Relaxed structures from a DFT study of these cases:
- bulk tetragonal (P4mm) PbTiO3; stress-free
- bulk fcc Pt; stress-free
- a shorted capacitor of tetragonal (P4mm) PbTiO3 (001) between Pt(001) electrodes; 17 cation planes thick, ending in TiO2, fcc Pt strained to fit the film, abrupt single-domain model

They can include metastable forms, forms that only their symmetry keeps from distorting, and reference structures, such as a clean host or a free molecule. Many lattices were held, and may come from another functional. Learned potentials proposed many of the starting structures, and made any amorphous part.

A periodic stack of film and electrode (1 Hf, 26 O, 8 Pb, 10 Pt and 8 Ti atoms), relaxed in r2SCAN+rVV10 with its third lattice vector free:
53
Lattice="3.8785 0 0 0 3.8785 0 0 0 46.9491" pbc="T T T"
O 1.939 0 1.532
O 0 1.939 1.532
Ti 1.939 1.939 1.909
O 1.939 1.939 3.661
Pb 0 0 4.201
O 1.939 0 5.768
O 0 1.939 5.768
Ti 1.939 1.939 6.144
O 1.939 1.939 7.896
Pb 0 0 8.434
O 1.939 0 10
O 0 1.939 10
Ti 1.939 1.939 10.376
O 1.939 1.939 12.128
Pb 0 0 12.666
O 1.939 0 14.232
O 0 1.939 14.232
Ti 1.939 1.939 14.608
O 1.939 1.939 16.361
Pb 0 0 16.905
O 1.939 0 18.475
O 0 1.939 18.475
Ti 1.939 1.939 18.852
O 1.939 1.939 20.606
Pb 0 0 21.15
O 1.939 0 22.722
O 0 1.939 22.722
Ti 1.939 1.939 23.099
O 1.939 1.939 24.853
Pb 0 0 25.397
O 1.939 0 26.969
O 0 1.939 26.969
Ti 1.939 1.939 27.346
O 1.939 1.939 29.096
Pb 0 0 29.63
O 1.939 0 31.201
O 0 1.939 31.201
Hf 1.939 1.939 31.865
Pt 1.939 0 34.198
Pt 0 1.939 34.198
Pt 0 0 36.2
Pt 1.939 1.939 36.214
Pt 1.939 0 38.212
Pt 0 1.939 38.212
Pt 0 0 40.219
Pt 1.939 1.939 40.217
Pt 1.939 0 42.26
Pt 0 1.939 42.26
O 1.939 0 44.314
O 0 1.939 44.314
Ti 1.939 1.939 44.644
O 1.939 1.939 46.396
Pb 0 0 46.913

A periodic stack of film and electrode (1 Hf, 26 O, 8 Pb, 10 Pt and 8 Ti atoms), relaxed in r2SCAN+rVV10 with its third lattice vector free:
53
Lattice="3.8785 0 0 0 3.8785 0 0 0 46.3796" pbc="T T T"
Pb 0 0 0.04
O 1.939 0 1.606
O 0 1.939 1.606
Ti 1.939 1.939 1.932
O 1.939 1.939 3.704
Pb 0 0 4.186
O 1.939 0 5.781
O 0 1.939 5.781
Ti 1.939 1.939 6.122
O 1.939 1.939 7.89
Pb 0 0 8.363
O 1.939 0 9.959
O 0 1.939 9.959
Ti 1.939 1.939 10.3
O 1.939 1.939 12.068
Pb 0 0 12.544
O 1.939 0 14.142
O 0 1.939 14.142
Ti 1.939 1.939 14.485
O 1.939 1.939 16.253
Pb 0 0 16.728
O 1.939 0 18.326
O 0 1.939 18.326
Ti 1.939 1.939 18.669
O 1.939 1.939 20.436
Pb 0 0 20.908
O 1.939 0 22.504
O 0 1.939 22.504
Ti 1.939 1.939 22.845
O 1.939 1.939 24.613
Pb 0 0 25.087
O 1.939 0 26.685
O 0 1.939 26.685
Ti 1.939 1.939 27.031
O 1.939 1.939 28.801
Pb 0 0 29.236
O 1.939 0 30.774
O 0 1.939 30.774
Ti 1.939 1.939 31.203
Pt 1.939 0 33.266
Pt 0 1.939 33.266
Pt 0 0 35.308
Pt 1.939 1.939 35.293
Pt 1.939 0 37.312
Pt 0 1.939 37.312
Pt 0 0 39.316
Pt 1.939 1.939 39.322
Pt 1.939 0 41.36
Pt 0 1.939 41.36
O 1.939 0 43.452
O 0 1.939 43.452
Hf 1.939 1.939 43.982
O 1.939 1.939 45.936
